Relaxed surfaces of CuAl2ClTe3 (Cm)

Miller indices refer to the conventional cell with roughly a = 13.4 Å, b = 4.1 Å, c = 7.2 Å, beta = 99.3°. A slab's termination, or an adsorbate's site, needn't be the most stable one. Unless it was free, the lattice is the bulk crystal's, which may come from another functional.

A (010) slab (12 Al, 6 Cl, 6 Cu and 18 Te atoms), relaxed in r2SCAN+rVV10:
42
Lattice="7.2351 0 0 2.1696 13.1451 0 0 0 24.5932" pbc="T T F"
Te 6.917 2.859 6.425
Te 4.791 9.082 6.502
Te 7.373 12.404 6.982
Cl 2.67 5.862 7.317
Cu 1.754 2.84 7.636
Al 6.905 10.037 7.672
Al 4.305 7.029 7.947
Al 6.127 3.137 8.786
Cu 3.815 9.521 8.858
Al 5.891 12.933 9.014
Cl 3.9 12.029 9.098
Te 3.592 2.402 9.179
Te 8.52 8.773 9.238
Te 6.115 5.781 9.306
Te 7.346 2.281 11.02
Te 4.686 8.985 11.213
Te 7.314 12.264 11.177
Cu 2.433 3.258 11.277
Cl 2.645 5.68 11.407
Al 4.705 6.365 11.425
Al 7.252 9.646 11.403
Al 6.167 3.073 13.19
Cl 3.729 12.252 13.186
Al 5.79 12.938 13.168
Cu 3.518 9.83 13.316
Te 3.601 2.412 13.381
Te 6.229 5.692 13.416
Te 8.431 8.854 13.574
Te 7.2 12.353 15.287
Te 7.436 2.201 15.355
Te 4.677 8.974 15.414
Cl 2.815 5.456 15.496
Al 4.807 6.36 15.579
Cu 2.73 2.948 15.735
Al 7.212 9.709 15.808
Al 3.22 0.457 16.647
Al 5.82 3.465 16.922
Cu 2.839 9.413 16.957
Cl 3.755 12.435 17.276
Te 6.288 5.832 17.611
Te 3.706 2.509 18.091
Te 8.002 9.432 18.168

A (010) slab (18 Al, 9 Cl, 9 Cu and 27 Te atoms), relaxed in r2SCAN+rVV10 with the first 21 atoms held:
63
Lattice="7.2351 0 0 2.1696 13.1451 0 0 0 30.7932" pbc="T T F"
Te 3.57 2.464 13.33
Al 6.073 3.104 13.33
Te 6.114 5.731 13.33
Te 8.438 8.81 13.33
Cu 3.485 9.927 13.33
Cl 3.693 12.325 13.33
Al 5.738 13.021 13.33
Te 7.353 2.237 15.397
Cu 2.4 3.354 15.397
Cl 2.608 5.752 15.397
Al 4.653 6.448 15.397
Te 4.655 9.036 15.397
Al 7.158 9.677 15.397
Te 7.198 12.303 15.397
Te 3.57 2.464 17.463
Al 6.073 3.104 17.463
Te 6.114 5.731 17.463
Te 8.438 8.81 17.463
Cu 3.485 9.927 17.463
Cl 3.693 12.325 17.463
Al 5.738 13.021 17.463
Te 6.845 2.919 6.435
Te 4.724 9.176 6.463
Te 7.333 12.514 7.019
Cl 2.644 5.929 7.235
Cu 1.716 2.89 7.57
Al 6.843 10.137 7.616
Al 4.286 7.084 7.863
Al 6.094 3.174 8.819
Cu 3.765 9.608 8.826
Te 3.539 2.479 9.123
Te 8.47 8.842 9.133
Cl 3.853 12.104 9.107
Al 5.841 13.02 9.056
Te 6.078 5.849 9.255
Te 7.272 2.381 11.096
Cu 2.399 3.254 11.232
Te 4.632 9.065 11.185
Cl 2.575 5.724 11.318
Al 4.615 6.439 11.322
Al 7.195 9.738 11.258
Te 7.226 12.352 11.261
Cl 2.575 5.724 19.475
Al 4.615 6.439 19.471
Al 7.195 9.738 19.535
Te 7.226 12.352 19.532
Cu 2.399 3.254 19.561
Te 4.632 9.065 19.609
Te 7.272 2.381 19.697
Te 6.078 5.849 21.539
Te 3.539 2.479 21.67
Te 8.47 8.842 21.66
Cl 3.853 12.104 21.686
Al 5.841 13.02 21.737
Al 6.094 3.174 21.975
Cu 3.765 9.608 21.967
Al 4.286 7.084 22.93
Cu 1.716 2.89 23.223
Al 6.843 10.137 23.178
Cl 2.644 5.929 23.558
Te 7.333 12.514 23.775
Te 4.724 9.176 24.33
Te 6.845 2.919 24.359
